Relaxed point defects in Hf2Sn3O10 (Pmn21)

Each is one defect in a periodic cell, named by the atoms that it adds and removes. Nearby atoms may have rearranged, and its site needn't be the most stable one. Unless it was free, the lattice is the bulk crystal's, which may come from another functional.

One interstitial Sn atom (Hf24O120Sn37, charge +3, atomic moments summing to 0.9 μB), loosely relaxed in r2SCAN:
181
Lattice="0 0 9.5881 9.6245 0 0 0 23.9554 0" pbc="T T T"
Sn 0.02 18.034 0.047
Sn 6.398 18.033 0.048
Sn 0.03 8.297 0.053
Sn 6.39 8.297 0.053
Sn 0.052 13.154 0.23
Sn 6.365 13.154 0.231
O 1.605 2.696 0.923
O 4.811 2.696 0.923
O 8.019 2.707 0.933
O 1.648 7.452 0.923
O 4.77 7.452 0.923
O 1.655 12.175 0.926
O 4.759 12.175 0.926
O 1.603 17.029 0.923
O 4.812 17.029 0.923
O 8.021 17.004 0.881
O 1.602 21.835 0.93
O 4.813 21.835 0.93
O 8.019 21.854 0.936
O 8.022 7.426 0.958
O 8.019 12.196 0.951
O 0 0.291 1.434
O 3.207 0.288 1.437
O 6.415 0.291 1.434
O 0.017 5.084 1.444
O 6.399 5.085 1.445
O 3.208 5.068 1.461
O 0.012 9.804 1.465
O 3.208 9.818 1.453
O 6.404 9.804 1.466
O 3.207 14.649 1.464
O 3.207 19.421 1.458
O 6.431 19.444 1.48
O 9.609 19.445 1.48
O 0.005 14.626 1.597
O 6.41 14.627 1.597
Hf 1.604 1.218 2.385
Hf 4.811 1.219 2.385
Hf 8.02 1.216 2.384
Sn 8.021 5.943 2.381
Sn 1.618 5.984 2.395
Sn 4.797 5.984 2.395
Sn 1.627 10.702 2.395
Sn 4.787 10.703 2.395
Sn 8.021 10.666 2.378
Sn 1.626 15.64 2.405
Sn 4.787 15.639 2.405
Sn 8.02 15.676 2.422
Hf 1.619 20.39 2.39
Hf 4.797 20.39 2.389
Hf 8.02 20.44 2.414
O 0.005 11.714 3.206
O 6.41 11.712 3.206
O 3.207 2.137 3.331
O 6.417 2.133 3.333
O 9.623 2.133 3.333
O 3.208 6.945 3.32
O 6.425 6.926 3.29
O 9.617 6.927 3.29
O 3.207 11.692 3.337
O 0.011 16.541 3.333
O 3.207 16.527 3.344
O 6.404 16.541 3.332
O 0.018 21.276 3.347
O 3.208 21.289 3.326
O 6.397 21.276 3.347
O 8.02 4.537 3.848
O 8.021 18.913 3.835
O 1.604 23.688 3.835
O 4.811 23.688 3.835
O 8.02 23.674 3.825
O 1.602 4.549 3.854
O 4.814 4.549 3.854
O 1.606 9.312 3.88
O 4.813 9.312 3.881
O 8.023 9.331 3.919
O 8.021 14.149 3.85
O 1.656 14.169 3.875
O 4.762 14.169 3.876
O 1.648 18.89 3.868
O 4.77 18.889 3.868
Sn 0.051 13.188 4.572
Sn 6.366 13.187 4.57
Hf 0.002 3.602 4.788
Hf 3.208 3.609 4.785
Hf 6.414 3.603 4.788
Sn 0.022 8.31 4.752
Sn 6.398 8.31 4.751
Sn 3.21 8.364 4.805
Sn 3.209 13.143 4.808
Sn 3.209 17.937 4.85
Sn 0.028 18.042 4.75
Sn 6.391 18.041 4.75
Hf 0.005 22.787 4.788
Hf 3.207 22.782 4.788
Hf 6.41 22.787 4.788
O 8.019 12.101 5.526
O 8.021 17.08 5.619
O 1.602 2.702 5.729
O 4.813 2.703 5.729
O 8.02 2.703 5.73
O 1.61 7.448 5.715
O 4.808 7.448 5.715
O 1.539 12.275 5.705
O 4.877 12.274 5.704
O 1.562 16.939 5.71
O 4.853 16.94 5.709
O 1.605 21.835 5.731
O 4.809 21.835 5.731
O 8.019 21.829 5.723
O 8.022 7.563 5.806
O 3.207 0.293 6.23
O 6.416 0.29 6.233
O 9.622 0.29 6.232
O 6.426 5.112 6.236
O 9.615 5.111 6.236
O 0.085 9.801 6.222
O 6.332 9.801 6.223
O 3.208 9.889 6.24
O 3.208 5.083 6.257
O 3.208 14.56 6.322
O 0.006 19.412 6.252
O 3.207 19.376 6.29
O 6.409 19.412 6.252
O 6.612 14.515 6.388
O 9.429 14.514 6.388
Sn 8.021 10.276 7.122
Hf 1.605 1.215 7.18
Hf 4.81 1.216 7.18
Hf 8.02 1.217 7.18
Sn 1.606 5.996 7.186
Sn 4.81 5.996 7.186
Sn 8.021 5.996 7.202
Sn 1.613 10.803 7.174
Sn 4.803 10.803 7.174
Sn 8.02 13.165 7.193
Sn 1.612 15.538 7.214
Sn 4.801 15.539 7.214
Hf 1.606 20.383 7.188
Hf 4.809 20.383 7.188
Hf 8.02 20.386 7.168
Sn 8.019 16.062 7.276
O 6.609 11.825 8.006
O 9.429 11.823 8.005
O 0 2.133 8.124
O 3.207 2.131 8.125
O 6.416 2.133 8.124
O 0.007 6.96 8.107
O 3.209 6.992 8.074
O 6.411 6.96 8.107
O 3.208 11.778 8.07
O 3.207 16.457 8.146
O 6.426 21.248 8.14
O 9.613 21.249 8.14
O 3.208 21.278 8.12
O 0.087 16.545 8.162
O 6.328 16.546 8.162
O 1.604 4.556 8.638
O 4.811 4.556 8.638
O 8.02 4.555 8.647
O 8.021 18.785 8.578
O 1.603 23.678 8.619
O 4.812 23.678 8.619
O 8.02 23.68 8.617
O 1.564 9.398 8.682
O 4.855 9.398 8.682
O 1.539 14.068 8.684
O 4.878 14.069 8.684
O 1.611 18.899 8.664
O 4.807 18.899 8.665
O 8.022 9.255 8.779
O 8.022 14.243 8.857
Sn 3.21 8.406 9.538
Hf 0.004 3.602 9.572
Hf 3.208 3.607 9.571
Hf 6.412 3.602 9.572
Sn 3.208 13.2 9.58
Sn 3.208 17.978 9.582
Hf 0.001 22.782 9.575
Hf 3.207 22.778 9.579
Hf 6.415 22.782 9.575

O in place of one Hf atom (Hf23O121Sn36, charge -2), loosely relaxed in r2SCAN:
180
Lattice="0 0 9.5881 9.6245 0 0 0 23.9554 0" pbc="T T T"
Sn 9.62 8.412 -0.001
Sn 3.209 13.163 -0.001
Sn 0.003 17.922 0.007
Sn 3.211 17.922 0.006
Sn 6.418 17.922 0.006
Hf 6.419 22.737 0.017
Hf 3.211 22.756 0.003
Hf 6.4 3.515 0.084
O 1.603 7.49 0.912
O 4.805 7.509 0.925
O 8.002 7.524 0.941
O 1.604 12.234 0.92
O 4.813 12.236 0.921
O 8.023 12.236 0.918
O 1.607 16.962 0.922
O 4.815 16.964 0.924
O 8.023 16.963 0.923
O 1.602 21.784 0.927
O 4.808 21.762 0.92
O 8.034 21.778 0.932
O 4.813 2.674 0.983
O 1.791 2.65 1.054
O 7.791 2.601 1.056
O 9.485 5.181 1.31
O 0 0.235 1.46
O 3.224 0.2 1.484
O 6.394 0.183 1.496
O 3.204 5.129 1.453
O 6.367 5.129 1.473
O 0 9.868 1.47
O 3.207 9.869 1.461
O 6.414 9.878 1.469
O 0.002 14.597 1.483
O 3.21 14.597 1.483
O 6.418 14.597 1.483
O 0.003 19.359 1.465
O 3.208 19.36 1.465
O 6.42 19.362 1.464
Hf 1.599 1.258 2.349
Sn 1.609 6.006 2.347
Hf 4.807 1.189 2.407
Hf 8.025 1.222 2.372
Sn 4.782 6.026 2.393
Sn 7.935 6.037 2.404
Sn 1.607 10.784 2.391
Sn 4.808 10.785 2.394
Sn 8.02 10.792 2.39
Sn 1.606 15.542 2.401
Sn 4.814 15.542 2.401
Sn 8.023 15.543 2.401
Hf 1.607 20.338 2.394
Hf 4.813 20.333 2.399
Hf 8.024 20.333 2.397
O 9.612 6.924 3.258
O 3.188 6.976 3.315
O 6.378 7.003 3.322
O 0.002 11.722 3.316
O 3.206 11.727 3.313
O 6.417 11.722 3.32
O 0.002 16.46 3.329
O 3.21 16.459 3.33
O 6.419 16.459 3.33
O 0.003 21.209 3.34
O 3.212 21.215 3.339
O 6.418 21.213 3.339
O 3.234 2.07 3.418
O 6.393 2.058 3.437
O 9.618 2.097 3.388
O 1.572 4.549 3.786
O 4.837 4.558 3.839
O 8.012 4.567 3.838
O 1.61 23.62 3.839
O 4.815 23.616 3.84
O 8.018 23.61 3.844
O 1.612 9.339 3.86
O 8.024 9.344 3.852
O 4.802 9.362 3.88
O 1.606 14.092 3.872
O 4.814 14.092 3.872
O 8.023 14.091 3.87
O 1.607 18.83 3.859
O 4.815 18.826 3.86
O 8.023 18.827 3.86
Hf 3.213 3.624 4.769
Hf 6.416 3.59 4.797
Hf 9.618 3.601 4.794
Sn 0.007 8.401 4.754
Sn 3.219 8.379 4.809
Sn 6.408 8.424 4.794
Sn 0.003 13.165 4.793
Sn 3.209 13.165 4.794
Sn 6.418 13.166 4.794
Sn 0.004 17.923 4.8
Sn 3.21 17.921 4.8
Sn 6.418 17.92 4.801
Hf 0.007 22.768 4.784
Hf 3.199 22.768 4.799
Hf 6.425 22.758 4.805
O 1.618 2.746 5.734
O 8.022 2.706 5.727
O 1.587 7.485 5.69
O 4.841 7.484 5.724
O 8.03 7.501 5.679
O 1.606 12.231 5.711
O 4.813 12.234 5.712
O 8.023 12.235 5.711
O 1.606 16.963 5.716
O 4.814 16.964 5.718
O 8.024 16.964 5.717
O 1.608 21.775 5.734
O 4.812 21.777 5.738
O 8.023 21.777 5.739
O 4.799 2.739 5.758
O 3.259 5.195 6.124
O 0.012 0.246 6.222
O 3.222 0.265 6.226
O 6.411 0.258 6.232
O 9.61 5.125 6.249
O 0 9.865 6.244
O 6.483 5.082 6.312
O 3.21 9.863 6.26
O 6.422 9.879 6.257
O 0.002 14.597 6.277
O 3.21 14.598 6.276
O 6.418 14.599 6.276
O 0.003 19.36 6.262
O 3.209 19.358 6.261
O 6.419 19.36 6.259
Hf 4.814 1.189 7.17
Hf 8.072 1.24 7.238
Hf 1.564 1.273 7.242
Sn 1.637 6.03 7.164
Sn 4.825 5.987 7.222
Sn 8.057 6.094 7.18
Sn 1.603 10.781 7.182
Sn 4.813 10.793 7.188
Sn 8.027 10.791 7.186
Sn 1.606 15.543 7.195
Sn 4.814 15.543 7.196
Sn 8.023 15.543 7.195
Hf 1.606 20.338 7.187
Hf 4.814 20.334 7.184
Hf 8.024 20.336 7.187
O 3.247 7.082 8.027
O 3.241 2.076 8.142
O 9.619 2.068 8.064
O 6.42 2.157 8.108
O 0.027 7.042 8.071
O 6.435 7.019 8.086
O 0.004 11.733 8.1
O 3.206 11.733 8.1
O 6.422 11.736 8.101
O 0.003 16.461 8.123
O 3.21 16.461 8.122
O 6.419 16.459 8.123
O 0.002 21.227 8.135
O 3.212 21.221 8.136
O 6.418 21.212 8.141
O 1.924 4.642 8.487
O 1.616 23.642 8.629
O 4.827 23.647 8.636
O 8.006 23.638 8.637
O 4.863 4.57 8.664
O 1.599 9.381 8.685
O 4.822 9.395 8.685
O 8.021 9.373 8.672
O 1.607 14.095 8.668
O 4.813 14.093 8.667
O 8.023 14.096 8.668
O 1.607 18.83 8.655
O 4.814 18.827 8.653
O 8.024 18.829 8.655
O 8.042 4.825 8.929
O 9.316 4.524 9.521
Hf 3.104 3.6 9.557
Sn 3.212 8.412 9.565
Sn 6.41 8.42 9.585
Sn 0.003 13.167 9.585
Sn 6.417 13.166 9.587
Hf 0.004 22.767 9.585

O in place of one Hf atom (Hf23O121Sn36, charge -1, atomic moments summing to 0.9 μB), loosely relaxed in r2SCAN:
180
Lattice="0 0 9.5881 9.6245 0 0 0 23.9554 0" pbc="T T T"
O 9.352 4.395 0.011
Sn 0.001 8.419 0.004
Sn 6.418 8.417 0
Sn 0.001 17.925 0.007
Sn 3.209 17.924 0.006
Sn 6.417 17.925 0.006
Hf 6.415 22.73 0.007
Hf 6.376 3.5 0.086
O 1.604 7.47 0.913
O 4.811 7.496 0.92
O 8.016 7.503 0.939
O 1.605 12.235 0.915
O 4.815 12.234 0.917
O 8.025 12.237 0.915
O 1.605 16.97 0.924
O 4.813 16.971 0.925
O 8.021 16.971 0.924
O 1.598 21.794 0.927
O 4.805 21.775 0.922
O 8.028 21.791 0.931
O 1.773 2.661 1.05
O 4.794 2.677 0.975
O 7.79 2.622 1.06
O 9.513 5.147 1.274
O 3.216 0.213 1.475
O 6.392 0.198 1.485
O 9.622 0.247 1.454
O 3.208 5.125 1.458
O 6.384 5.13 1.457
O 0.004 9.863 1.474
O 3.211 9.862 1.464
O 6.418 9.868 1.472
O 0.002 14.601 1.483
O 3.21 14.6 1.483
O 6.418 14.6 1.483
O -0.001 19.37 1.46
O 3.206 19.37 1.461
O 6.416 19.372 1.459
Hf 1.594 1.23 2.357
Hf 4.804 1.162 2.413
Hf 8.021 1.21 2.368
Sn 1.651 6.031 2.387
Sn 4.797 6.022 2.388
Sn 7.935 6.046 2.412
Sn 1.61 10.797 2.388
Sn 4.813 10.793 2.392
Sn 8.023 10.804 2.387
Sn 1.606 15.548 2.401
Sn 4.814 15.547 2.401
Sn 8.023 15.548 2.401
Hf 1.604 20.335 2.393
Hf 4.81 20.333 2.399
Hf 8.02 20.332 2.395
O 9.621 6.913 3.24
O 3.218 6.984 3.326
O 6.38 7.001 3.324
O 0.005 11.715 3.322
O 3.21 11.722 3.317
O 6.419 11.718 3.323
O 0.002 16.463 3.33
O 3.21 16.462 3.33
O 6.418 16.462 3.33
O 0 21.222 3.334
O 3.207 21.226 3.336
O 6.415 21.226 3.336
O 3.228 2.082 3.4
O 6.387 2.069 3.42
O 9.618 2.107 3.369
O 1.581 4.56 3.796
O 8.019 4.569 3.825
O 1.62 9.333 3.847
O 8.025 9.337 3.839
O 1.606 23.635 3.841
O 4.808 23.624 3.843
O 8.012 23.627 3.846
O 4.833 4.572 3.851
O 4.809 9.362 3.881
O 1.607 14.09 3.869
O 4.815 14.09 3.869
O 8.024 14.088 3.867
O 1.605 18.837 3.858
O 4.813 18.834 3.858
O 8.021 18.836 3.858
Sn 0.012 8.424 4.742
Hf 3.215 3.604 4.771
Hf 6.417 3.578 4.788
Hf 9.622 3.589 4.788
Sn 3.228 8.401 4.812
Sn 6.41 8.433 4.792
Sn 0.004 13.172 4.794
Sn 3.211 13.171 4.795
Sn 6.419 13.172 4.795
Sn 0.001 17.926 4.798
Sn 3.208 17.924 4.798
Sn 6.417 17.923 4.799
Hf 0 22.759 4.783
Hf 3.194 22.756 4.805
Hf 6.422 22.751 4.808
O 1.614 2.74 5.723
O 4.804 2.737 5.749
O 8.024 2.708 5.715
O 1.59 7.481 5.668
O 4.844 7.471 5.731
O 8.038 7.495 5.657
O 1.608 12.229 5.711
O 4.815 12.23 5.712
O 8.025 12.232 5.711
O 1.604 16.971 5.716
O 4.813 16.972 5.718
O 8.022 16.972 5.717
O 1.601 21.785 5.735
O 4.808 21.787 5.74
O 8.019 21.786 5.738
O 0.003 0.25 6.218
O 3.22 0.274 6.226
O 6.403 0.27 6.231
O 3.238 5.146 6.194
O 9.619 5.122 6.248
O 6.493 5.064 6.329
O 0.004 9.857 6.25
O 3.211 9.856 6.27
O 6.427 9.867 6.264
O 0.002 14.601 6.277
O 3.21 14.601 6.276
O 6.418 14.602 6.277
O -0.001 19.368 6.258
O 3.205 19.367 6.256
O 6.416 19.369 6.254
Sn 1.63 6.058 7.149
Sn 8.065 6.102 7.147
Hf 4.808 1.184 7.17
Hf 8.068 1.236 7.235
Hf 1.555 1.256 7.235
Sn 4.836 5.984 7.227
Sn 1.606 10.79 7.187
Sn 4.818 10.798 7.192
Sn 8.029 10.796 7.188
Sn 1.605 15.55 7.194
Sn 4.814 15.549 7.195
Sn 8.023 15.55 7.194
Hf 1.603 20.331 7.186
Hf 4.811 20.327 7.182
Hf 8.02 20.33 7.186
O 3.239 7.046 8.05
O 3.223 2.118 8.125
O 9.617 2.084 8.052
O 6.417 2.174 8.103
O 0.021 7.023 8.081
O 6.463 6.97 8.116
O 0.005 11.722 8.11
O 3.211 11.722 8.111
O 6.424 11.726 8.11
O 0.002 16.465 8.123
O 3.209 16.464 8.123
O 6.418 16.463 8.124
O 3.209 21.229 8.13
O 6.414 21.223 8.134
O 9.623 21.235 8.13
O 1.782 4.672 8.56
O 1.613 23.653 8.631
O 4.818 23.666 8.641
O 8.002 23.65 8.637
O 4.828 4.571 8.676
O 1.604 9.361 8.677
O 4.828 9.363 8.667
O 8.025 9.356 8.667
O 1.608 14.093 8.662
O 4.814 14.092 8.662
O 8.024 14.094 8.662
O 1.605 18.837 8.655
O 4.812 18.833 8.652
O 8.021 18.836 8.654
O 8.153 4.765 8.947
Hf 3.097 3.582 9.577
Sn 3.216 8.413 9.571
Sn 0.004 13.177 9.584
Sn 3.211 13.172 9.587
Sn 6.418 13.175 9.586
Hf 3.206 22.743 9.585
Hf -0.001 22.757 9.577

O in place of one Sn atom (Hf24O121Sn35, charge -2), loosely relaxed in r2SCAN:
180
Lattice="0 0 9.5881 9.6245 0 0 0 23.9554 0" pbc="T T T"
Sn 0.001 8.406 0.013
Sn 3.207 8.409 0.011
Sn 6.415 8.406 0.012
Sn 3.21 13.167 0.03
Sn 6.409 13.153 0.013
Sn 9.619 13.158 0.022
Sn 3.159 17.944 0.027
O 9.327 16.974 0.095
O 8.02 16.727 0.666
O 1.604 2.72 0.934
O 4.812 2.724 0.935
O 8.021 2.72 0.935
O 1.604 7.479 0.932
O 4.811 7.481 0.933
O 8.021 7.479 0.932
O 1.603 12.203 0.921
O 4.818 12.191 0.921
O 8.016 12.207 0.933
O 4.867 16.99 0.907
O 1.614 21.841 0.934
O 4.823 21.85 0.935
O 8.002 21.852 0.931
O 1.832 16.981 1.093
O 0 0.299 1.431
O 3.208 0.307 1.429
O 6.416 0.316 1.425
O 3.253 19.45 1.446
O 0 5.11 1.465
O 3.208 5.11 1.465
O 6.417 5.111 1.465
O 0.003 9.847 1.494
O 3.204 9.844 1.496
O 6.418 9.841 1.494
O 0.024 14.534 1.539
O 3.255 14.53 1.548
O 6.433 14.561 1.515
O 6.412 19.374 1.474
O 9.609 19.466 1.503
Hf 1.558 20.243 2.319
Hf 8.074 20.291 2.336
Hf 1.604 1.186 2.392
Hf 4.812 1.191 2.394
Hf 8.023 1.188 2.393
Sn 1.604 6.028 2.404
Sn 4.812 6.028 2.403
Sn 8.022 6.028 2.403
Sn 1.603 10.79 2.418
Sn 4.81 10.778 2.411
Sn 8.025 10.777 2.414
Sn 8.055 15.476 2.428
Sn 1.642 15.572 2.41
Sn 4.834 15.576 2.391
Hf 4.814 20.355 2.409
O 0.001 2.166 3.32
O 3.207 2.165 3.323
O 6.418 2.162 3.326
O 0.001 6.978 3.326
O 3.208 6.978 3.327
O 6.417 6.977 3.327
O 3.209 11.715 3.337
O 6.42 11.694 3.339
O 9.622 11.712 3.348
O 9.611 16.435 3.349
O 6.474 16.484 3.284
O 3.211 21.264 3.34
O 6.417 21.276 3.336
O 0.014 21.282 3.35
O 3.263 16.379 3.456
O 1.609 18.801 3.844
O 4.811 18.818 3.821
O 8.021 18.837 3.847
O 1.602 23.712 3.841
O 4.81 23.707 3.831
O 8.024 23.71 3.837
O 1.604 4.582 3.859
O 4.812 4.581 3.856
O 8.021 4.582 3.858
O 1.604 9.346 3.892
O 4.811 9.342 3.89
O 8.022 9.34 3.891
O 1.593 14.092 3.889
O 4.84 14.082 3.875
O 8.022 14.067 3.917
Hf 0.001 3.614 4.785
Hf 3.207 3.617 4.784
Hf 6.417 3.618 4.783
Sn 0.001 8.405 4.808
Sn 3.207 8.406 4.807
Sn 6.415 8.405 4.807
Sn 6.407 13.137 4.807
Sn 0.011 13.175 4.83
Sn 3.213 13.198 4.788
Sn 3.212 17.929 4.807
Sn 6.415 17.949 4.786
Sn 9.614 17.931 4.795
Hf 0.004 22.701 4.798
Hf 3.192 22.711 4.776
Hf 6.425 22.726 4.774
O 1.604 2.723 5.727
O 4.813 2.729 5.728
O 8.02 2.726 5.727
O 1.604 7.479 5.728
O 4.812 7.481 5.729
O 8.02 7.482 5.731
O 1.609 12.237 5.734
O 4.796 12.214 5.722
O 8.027 12.231 5.746
O 4.824 16.991 5.734
O 8.004 16.976 5.732
O 1.609 21.866 5.741
O 4.812 21.869 5.729
O 8.011 21.87 5.736
O 1.575 17.003 5.786
O 0 0.318 6.226
O 3.211 0.316 6.224
O 6.415 0.318 6.225
O 9.612 19.42 6.202
O 3.23 19.459 6.157
O 6.384 19.46 6.163
O 0 5.11 6.258
O 3.208 5.11 6.258
O 6.417 5.111 6.258
O 3.203 9.849 6.286
O 0.001 9.854 6.283
O 6.413 9.856 6.277
O 3.178 14.598 6.289
O 6.372 14.566 6.277
O 9.609 14.645 6.33
Hf 1.604 1.189 7.178
Hf 4.811 1.2 7.175
Hf 8.023 1.196 7.176
Sn 1.604 6.026 7.2
Sn 4.812 6.026 7.2
Sn 8.021 6.026 7.2
Sn 1.604 10.791 7.206
Sn 4.805 10.787 7.206
Sn 8.02 10.781 7.208
Sn 4.776 15.543 7.199
Sn 7.934 15.524 7.187
Hf 1.596 20.259 7.241
Hf 4.802 20.344 7.17
Hf 8.017 20.292 7.22
Sn 1.596 15.571 7.253
O 0.002 2.166 8.118
O 3.206 2.166 8.118
O 6.419 2.163 8.121
O 0 6.978 8.12
O 3.208 6.977 8.121
O 6.417 6.977 8.12
O -0.001 11.712 8.13
O 3.203 11.713 8.136
O 6.414 11.702 8.126
O 3.201 16.429 8.15
O 6.363 16.438 8.113
O 3.222 21.332 8.079
O 6.386 21.338 8.077
O 9.62 21.285 8.113
O 9.472 16.452 8.232
O 1.808 18.902 8.547
O 7.801 18.94 8.549
O 4.771 18.867 8.615
O 1.598 23.706 8.641
O 4.806 23.727 8.645
O 8.032 23.709 8.634
O 1.604 4.582 8.654
O 4.813 4.579 8.652
O 8.021 4.58 8.653
O 1.602 9.345 8.681
O 4.811 9.344 8.681
O 8.021 9.342 8.683
O 1.592 14.094 8.694
O 4.807 14.063 8.668
O 8.007 14.059 8.665
Sn 6.397 18.003 9.52
Hf 0.001 3.611 9.581
Hf 3.208 3.612 9.582
Hf 6.417 3.612 9.583
Hf 0.002 22.713 9.576
Hf 3.207 22.731 9.567
Hf 6.416 22.75 9.555

O in place of one Sn atom (Hf24O121Sn35, charge -4), loosely relaxed in r2SCAN:
180
Lattice="0 0 9.5881 9.6245 0 0 0 23.9554 0" pbc="T T T"
Hf 3.197 3.64 0.003
Hf 6.404 3.616 0.022
Sn 0.037 13.076 0.028
Sn 0.009 17.913 0.007
Sn 3.216 17.911 0.009
Sn 6.427 17.918 0.005
O 1.586 2.641 0.911
O 4.79 2.596 0.898
O 8.03 2.635 0.916
O 7.794 7.249 0.896
O 4.804 7.492 0.937
O 0.444 10.35 0.876
O 1.61 17.003 0.943
O 4.828 17.019 0.949
O 8.03 17.005 0.942
O 1.603 21.794 0.915
O 4.812 21.797 0.918
O 8.019 21.796 0.916
O 1.742 7.457 1.025
O 4.83 12.322 0.96
O 8.015 12.288 0.982
O 1.705 12.463 1.045
O 3.198 0.229 1.449
O 6.414 0.235 1.445
O 9.62 0.231 1.446
O 3.25 9.94 1.427
O 6.366 9.918 1.445
O 3.247 14.701 1.437
O 0.004 19.391 1.449
O 3.211 19.39 1.449
O 6.422 19.394 1.448
O 6.344 4.941 1.536
O 3.226 4.998 1.498
O 9.621 5.016 1.497
O 0.005 14.637 1.454
O 6.43 14.653 1.458
O 9.196 9.406 1.635
Hf 1.595 1.229 2.379
Hf 4.804 1.213 2.388
Hf 8.018 1.224 2.385
Sn 7.995 6.044 2.381
Sn 1.59 6.083 2.373
Sn 4.799 6.062 2.376
Sn 1.651 10.799 2.386
Sn 4.812 10.776 2.385
Sn 7.971 10.76 2.416
Sn 1.617 15.506 2.392
Sn 4.832 15.539 2.411
Sn 8.037 15.517 2.399
Hf 1.607 20.333 2.381
Hf 4.816 20.332 2.38
Hf 8.025 20.334 2.382
O 3.204 2.093 3.334
O 6.405 2.09 3.333
O 9.619 2.079 3.337
O 6.396 11.738 3.341
O 9.623 11.698 3.32
O 0.015 16.487 3.313
O 3.214 16.493 3.323
O 6.437 16.495 3.32
O 0.003 21.248 3.318
O 3.211 21.243 3.319
O 6.419 21.243 3.321
O 3.222 6.852 3.442
O 6.378 6.851 3.44
O 9.595 6.87 3.411
O 3.235 11.728 3.351
O 1.597 4.51 3.798
O 4.797 4.51 3.835
O 8.005 4.495 3.801
O 1.594 9.314 3.81
O 4.806 9.277 3.813
O 1.604 23.643 3.829
O 4.811 23.637 3.829
O 8.017 23.642 3.829
O 7.95 9.329 3.926
O 1.614 14.1 3.883
O 4.82 14.124 3.891
O 8.03 14.099 3.884
O 1.607 18.868 3.862
O 4.821 18.864 3.858
O 8.03 18.866 3.861
Hf 3.191 3.678 4.773
Hf 6.405 3.672 4.774
Hf 9.617 3.678 4.77
Sn 3.196 8.415 4.785
Sn 6.386 8.382 4.829
Sn 9.595 8.414 4.776
Sn 0.006 13.111 4.811
Sn 3.219 13.141 4.826
Sn 6.419 13.144 4.825
Sn 0.008 17.911 4.794
Sn 3.213 17.92 4.79
Sn 6.428 17.921 4.795
Hf 6.416 22.749 4.786
Hf 0 22.757 4.782
Hf 3.205 22.75 4.785
O 1.597 2.655 5.693
O 4.8 2.67 5.714
O 8.007 2.657 5.696
O 1.594 7.503 5.707
O 8.004 7.479 5.742
O 1.613 17.009 5.734
O 4.821 17.013 5.727
O 8.029 17.004 5.733
O 1.602 21.792 5.718
O 4.811 21.793 5.721
O 8.021 21.794 5.719
O 4.777 7.499 5.77
O 1.613 12.274 5.755
O 4.82 12.309 5.78
O 8.018 12.268 5.758
O 3.249 10.003 6.088
O 3.201 0.244 6.229
O 6.411 0.247 6.227
O 9.619 0.245 6.233
O 9.616 5.038 6.218
O 3.174 5.074 6.245
O 6.421 5.065 6.247
O 6.37 9.945 6.17
O 9.619 9.945 6.153
O 0.006 14.649 6.235
O 0.003 19.386 6.243
O 3.213 19.388 6.241
O 6.42 19.389 6.243
O 3.219 14.661 6.251
O 6.431 14.659 6.253
Hf 1.596 1.244 7.167
Hf 4.804 1.232 7.165
Hf 8.016 1.243 7.166
Sn 4.8 6.005 7.194
Sn 1.57 6.107 7.243
Sn 1.609 10.72 7.2
Sn 4.805 10.748 7.222
Sn 8.018 10.727 7.216
Sn 1.607 15.532 7.19
Sn 8.037 15.523 7.202
Sn 4.826 15.551 7.185
Hf 1.607 20.322 7.181
Hf 4.815 20.327 7.183
Hf 8.025 20.326 7.181
Sn 8.036 6.079 7.258
O 3.203 2.082 8.127
O 6.408 2.068 8.136
O 9.617 2.099 8.122
O 6.369 6.894 8.111
O 0.02 11.781 8.052
O 3.223 11.777 8.097
O 6.398 11.792 8.078
O 0.007 16.512 8.096
O 3.218 16.507 8.102
O 6.434 16.507 8.104
O 0.004 21.242 8.112
O 3.209 21.241 8.113
O 6.42 21.242 8.113
O 3.237 6.818 8.185
O 9.615 6.791 8.182
O 1.826 9.187 8.351
O 1.619 4.459 8.604
O 4.814 4.457 8.61
O 7.973 4.455 8.617
O 4.811 9.301 8.648
O 7.89 9.341 8.559
O 4.809 23.645 8.613
O 8.021 23.648 8.612
O 1.602 23.652 8.615
O 1.609 14.138 8.666
O 8.058 14.119 8.693
O 4.844 14.166 8.679
O 1.612 18.865 8.662
O 4.819 18.863 8.659
O 8.029 18.868 8.663
Hf 9.617 3.693 9.568
Sn 3.129 8.398 9.584
Sn 6.493 8.403 9.581
Sn 3.243 13.198 9.563
Sn 6.44 13.156 9.582
Hf -0.001 22.759 9.568
Hf 3.206 22.759 9.569
Hf 6.416 22.76 9.568
